Relaxed surfaces of FeCoAl (P3m1)

Miller indices refer to the conventional cell with roughly a = 4.0 Å, c = 5.0 Å. A slab's termination, or an adsorbate's site, needn't be the most stable one. Unless it was free, the lattice is the bulk crystal's, which may come from another functional.

A (01-12) slab (12 Al, 12 Co and 12 Fe atoms, net moment 43.5 μB), relaxed in r2SCAN with the first 12 atoms held:
36
Lattice="4.0133 0 0 0 8.5637 0 0 0 24.3486" pbc="T T F"
Co 0 1.403 11.13
Al 2.007 5.672 11.149
Al 2.007 8.54 11.13
Fe 2.007 2.794 11.181
Fe 0 4.241 11.153
Co 0 7.07 11.189
Co 2.007 1.328 13.219
Al 0 2.797 13.16
Co 2.007 4.225 13.16
Fe 0 5.615 13.211
Fe 2.007 7.062 13.183
Al 0 8.493 13.179
Fe 0 7.099 6.943
Al 2.007 2.912 6.972
Al 2.007 8.532 7
Co 0 4.288 7.124
Fe 2.007 5.671 7.237
Co 0 1.417 7.265
Fe 2.007 1.399 9.048
Al 0 5.722 9.101
Co 2.007 7.138 9.096
Fe 0 8.493 9.144
Al 0 2.867 9.17
Co 2.007 4.249 9.181
Fe 0 1.305 15.211
Al 2.007 2.774 15.191
Co 0 4.181 15.237
Al 2.007 5.611 15.227
Co 0 7.049 15.185
Fe 2.007 8.432 15.232
Fe 0 2.671 17.118
Co 2.007 1.319 17.179
Co 2.007 7.038 17.207
Al 0 5.632 17.269
Al 0 8.433 17.293
Fe 2.007 4.14 17.427

A (11-20) slab (12 Al, 12 Co and 12 Fe atoms, net moment 44.3 μB), relaxed in r2SCAN:
36
Lattice="5.0018 0 0 0 6.9512 0 0 0 24.1732" pbc="T T F"
Al 1.66 2.379 6.906
Fe 0.793 4.708 6.927
Al 3.305 4.704 7.03
Fe 4.816 0.013 7.111
Co 4.149 2.376 7.089
Co 2.316 0.055 7.241
Fe 0.894 1.12 8.937
Fe 4.967 3.489 9.036
Al 3.406 1.183 9.117
Co 2.448 3.46 9.057
Al 1.641 5.72 9.147
Co 4.174 5.786 9.064
Al 1.713 2.268 11.062
Co 4.252 2.299 11.084
Fe 0.833 4.574 11.113
Al 3.369 4.595 11.089
Fe 0.008 6.919 11.068
Co 2.506 6.912 11.089
Fe 0.833 1.099 13.06
Al 3.369 1.12 13.084
Fe 0.008 3.444 13.106
Co 2.506 3.436 13.085
Al 1.713 5.743 13.112
Co 4.252 5.774 13.089
Al 1.641 2.244 15.026
Fe 4.967 0.013 15.137
Co 4.174 2.311 15.11
Al 3.406 4.659 15.056
Co 2.448 6.936 15.116
Fe 0.894 4.596 15.237
Co 2.316 3.531 16.932
Al 3.305 1.228 17.144
Fe 4.816 3.489 17.062
Co 4.149 5.851 17.084
Fe 0.793 1.233 17.246
Al 1.66 5.855 17.267

A (0001) slab (12 Al, 12 Co and 12 Fe atoms, net moment 42.8 μB), relaxed in r2SCAN with the first 14 atoms held:
36
Lattice="4.0133 0 0 0 6.9512 0 0 0 29.1455" pbc="T T F"
Co 0 0 12.072
Co 2.007 3.476 12.072
Al 0 2.317 12.978
Al 2.007 5.793 12.978
Co 2.007 1.159 13.811
Co 0 4.634 13.811
Fe 0 0 14.582
Fe 2.007 3.476 14.582
Fe 0 2.317 15.45
Fe 2.007 5.793 15.45
Al 2.007 1.159 16.289
Al 0 4.634 16.289
Co 0 0 17.074
Co 2.007 3.476 17.074
Co 0 6.914 7.396
Al 2.007 5.534 7.819
Al 0 2.412 7.949
Co 2.007 1.039 8.691
Co 0 4.692 8.813
Fe 2.007 3.425 9.474
Fe 0 0.021 9.689
Fe 0 2.359 10.433
Fe 2.007 5.734 10.408
Al 2.007 1.148 11.25
Al 0 4.639 11.317
Al 0 2.301 18.029
Al 2.007 5.804 17.995
Co 2.007 1.134 18.811
Co 0 4.645 18.829
Fe 2.007 3.474 19.436
Fe 0 0.02 19.72
Fe 2.007 5.662 20.473
Fe 0 2.507 20.624
Al 2.007 1.028 21.238
Al 0 4.951 21.526
Co 2.007 3.51 21.726

A (10-10) slab (6 Al, 6 Co and 6 Fe atoms, net moment 21.8 μB), relaxed in r2SCAN with the first 6 atoms held:
18
Lattice="4.0133 0 0 0 5.0018 0 0 0 23.4083" pbc="T T F"
Al 2.007 1.661 10.546
Co 2.007 4.185 10.546
Co 0 2.445 11.704
Fe 0 4.955 11.704
Fe 2.007 0.821 12.863
Al 2.007 3.351 12.863
Al 0 1.433 7.047
Co 0 3.918 7.234
Co 2.007 2.53 8.127
Fe 2.007 4.992 8.225
Fe 0 0.773 9.369
Al 0 3.294 9.475
Al 0 1.721 13.959
Co 0 4.231 14.014
Fe 2.007 4.965 15.183
Co 2.007 2.393 15.316
Fe 0 1.06 16.313
Al 0 3.577 16.323
